Relaxed structures: Fr2CdH4

Shear strain was applied to Fr2CdH4 between [001] and [110]. The strain is the decrease of the right angle between them, in hundredths of a radian. Indices refer to the conventional cell of the ordered crystal (I4/mmm). Only the atoms relaxed in the strained cells.

Fr2CdH4 (I4/mmm), relaxed in HSE06:
{"group": "I4/mmm", "cell": {"a": 4.486, "c": 15.165}, "sites": [["Cd", "2a", 0, 0, 0], ["Fr", "4e", 0, 0, 0.3581], ["H", "4c", 0, 0.5, 0], ["H", "4e", 0, 0, 0.1271]]}

Fr2CdH4 (I4/mmm), relaxed in r2SCAN+D3(BJ):
{"group": "I4/mmm", "cell": {"a": 4.424, "c": 14.913}, "sites": [["Cd", "2a", 0, 0, 0], ["Fr", "4e", 0, 0, 0.3544], ["H", "4c", 0, 0.5, 0], ["H", "4e", 0, 0, 0.1288]]}

Fr2CdH4 (I4/mmm), relaxed in HISS:
{"group": "I4/mmm", "cell": {"a": 4.464, "c": 15.001}, "sites": [["Cd", "2a", 0, 0, 0], ["Fr", "4e", 0, 0, 0.3567], ["H", "4c", 0, 0.5, 0], ["H", "4e", 0, 0, 0.1279]]}

Fr2CdH4 (I4/mmm), +1.8% shear strain between [001] and [110], relaxed in HSE06:
{"group": "C2/m", "cell": {"a": 6.342, "b": 6.342, "c": 8.199, "beta": 111.72}, "sites": [["Cd", "2a", 0, 0, 0], ["Fr", "4i", 0.1367, 0.5, 0.283], ["H", "4e", 0.25, 0.25, 0], ["H", "4i", 0.1217, 0, 0.253]]}

Fr2CdH4 (I4/mmm), +1.8% shear strain between [001] and [110], relaxed in PBEsol:
{"group": "C2/m", "cell": {"a": 6.184, "b": 6.183, "c": 7.983, "beta": 111.75}, "sites": [["Cd", "2a", 0, 0, 0], ["Fr", "4i", 0.1395, 0.5, 0.2887], ["H", "4e", 0.25, 0.25, 0], ["H", "4i", 0.1242, 0, 0.258]]}

Fr2CdH4 (I4/mmm), +1.8% shear strain between [001] and [110], relaxed in r2SCAN:
{"group": "C2/m", "cell": {"a": 6.321, "b": 6.321, "c": 8.124, "beta": 111.86}, "sites": [["Cd", "2a", 0, 0, 0], ["Fr", "4i", 0.1391, 0.5, 0.2877], ["H", "4e", 0.25, 0.25, 0], ["H", "4i", 0.1224, 0, 0.2545]]}

Fr2CdH4 (I4/mmm), +1.8% shear strain between [001] and [110], relaxed in r2SCAN+D3(BJ):
{"group": "C2/m", "cell": {"a": 6.258, "b": 6.258, "c": 8.032, "beta": 111.89}, "sites": [["Cd", "2a", 0, 0, 0], ["Fr", "4i", 0.1409, 0.5, 0.2912], ["H", "4e", 0.25, 0.25, 0], ["H", "4i", 0.124, 0, 0.2577]]}

Fr2CdH4 (I4/mmm), +1.8% shear strain between [001] and [110], relaxed in HISS:
{"group": "C2/m", "cell": {"a": 6.317, "b": 6.316, "c": 8.091, "beta": 111.94}, "sites": [["Cd", "2a", 0, 0, 0], ["Fr", "4i", 0.1384, 0.5, 0.2863], ["H", "4e", 0.25, 0.25, 0], ["H", "4i", 0.123, 0, 0.2555]]}

Fr2CdH4 (I4/mmm), +3.6% shear strain between [001] and [110], relaxed in HSE06:
{"group": "C2/m", "cell": {"a": 6.343, "b": 6.342, "c": 8.147, "beta": 110.83}, "sites": [["Cd", "2a", 0, 0, 0], ["Fr", "4i", 0.1318, 0.5, 0.2829], ["H", "4e", 0.25, 0.25, 0], ["H", "4i", 0.1171, 0, 0.253]]}

Fr2CdH4 (I4/mmm), +3.6% shear strain between [001] and [110], relaxed in PBEsol:
{"group": "C2/m", "cell": {"a": 6.184, "b": 6.183, "c": 7.932, "beta": 110.86}, "sites": [["Cd", "2a", 0, 0, 0], ["Fr", "4i", 0.1354, 0.5, 0.2888], ["H", "4e", 0.25, 0.25, 0], ["H", "4i", 0.1184, 0, 0.2581]]}

Fr2CdH4 (I4/mmm), +3.6% shear strain between [001] and [110], relaxed in r2SCAN:
{"group": "C2/m", "cell": {"a": 6.322, "b": 6.321, "c": 8.072, "beta": 110.98}, "sites": [["Cd", "2a", 0, 0, 0], ["Fr", "4i", 0.1344, 0.5, 0.2876], ["H", "4e", 0.25, 0.25, 0], ["H", "4i", 0.1175, 0, 0.2545]]}

Fr2CdH4 (I4/mmm), +3.6% shear strain between [001] and [110], relaxed in r2SCAN+D3(BJ):
{"group": "C2/m", "cell": {"a": 6.259, "b": 6.258, "c": 7.981, "beta": 111.01}, "sites": [["Cd", "2a", 0, 0, 0], ["Fr", "4i", 0.1363, 0.5, 0.2911], ["H", "4e", 0.25, 0.25, 0], ["H", "4i", 0.1189, 0, 0.2577]]}

Fr2CdH4 (I4/mmm), +3.6% shear strain between [001] and [110], relaxed in HISS:
{"group": "C2/m", "cell": {"a": 6.317, "b": 6.316, "c": 8.039, "beta": 111.06}, "sites": [["Cd", "2a", 0, 0, 0], ["Fr", "4i", 0.1338, 0.5, 0.2862], ["H", "4e", 0.25, 0.25, 0], ["H", "4i", 0.1181, 0, 0.2555]]}

Fr2CdH4 (I4/mmm), +5.4% shear strain between [001] and [110], relaxed in HSE06:
{"group": "C2/m", "cell": {"a": 6.344, "b": 6.342, "c": 8.095, "beta": 109.94}, "sites": [["Cd", "2a", 0, 0, 0], ["Fr", "4i", 0.127, 0.5, 0.2828], ["H", "4e", 0.25, 0.25, 0], ["H", "4i", 0.1124, 0, 0.2531]]}

Fr2CdH4 (I4/mmm), +5.4% shear strain between [001] and [110], relaxed in PBEsol:
{"group": "C2/m", "cell": {"a": 6.186, "b": 6.183, "c": 7.882, "beta": 109.97}, "sites": [["Cd", "2a", 0, 0, 0], ["Fr", "4i", 0.131, 0.5, 0.2888], ["H", "4e", 0.25, 0.25, 0], ["H", "4i", 0.1133, 0, 0.2582]]}

Fr2CdH4 (I4/mmm), +5.4% shear strain between [001] and [110], relaxed in r2SCAN:
{"group": "C2/m", "cell": {"a": 6.323, "b": 6.321, "c": 8.02, "beta": 110.09}, "sites": [["Cd", "2a", 0, 0, 0], ["Fr", "4i", 0.1298, 0.5, 0.2875], ["H", "4e", 0.25, 0.25, 0], ["H", "4i", 0.1127, 0, 0.2545]]}

Fr2CdH4 (I4/mmm), +5.4% shear strain between [001] and [110], relaxed in r2SCAN+D3(BJ):
{"group": "C2/m", "cell": {"a": 6.26, "b": 6.258, "c": 7.93, "beta": 110.12}, "sites": [["Cd", "2a", 0, 0, 0], ["Fr", "4i", 0.1317, 0.5, 0.2908], ["H", "4e", 0.25, 0.25, 0], ["H", "4i", 0.1141, 0, 0.2578]]}

Fr2CdH4 (I4/mmm), +5.4% shear strain between [001] and [110], relaxed in HISS:
{"group": "C2/m", "cell": {"a": 6.319, "b": 6.316, "c": 7.987, "beta": 110.17}, "sites": [["Cd", "2a", 0, 0, 0], ["Fr", "4i", 0.1292, 0.5, 0.2861], ["H", "4e", 0.25, 0.25, 0], ["H", "4i", 0.1133, 0, 0.2556]]}
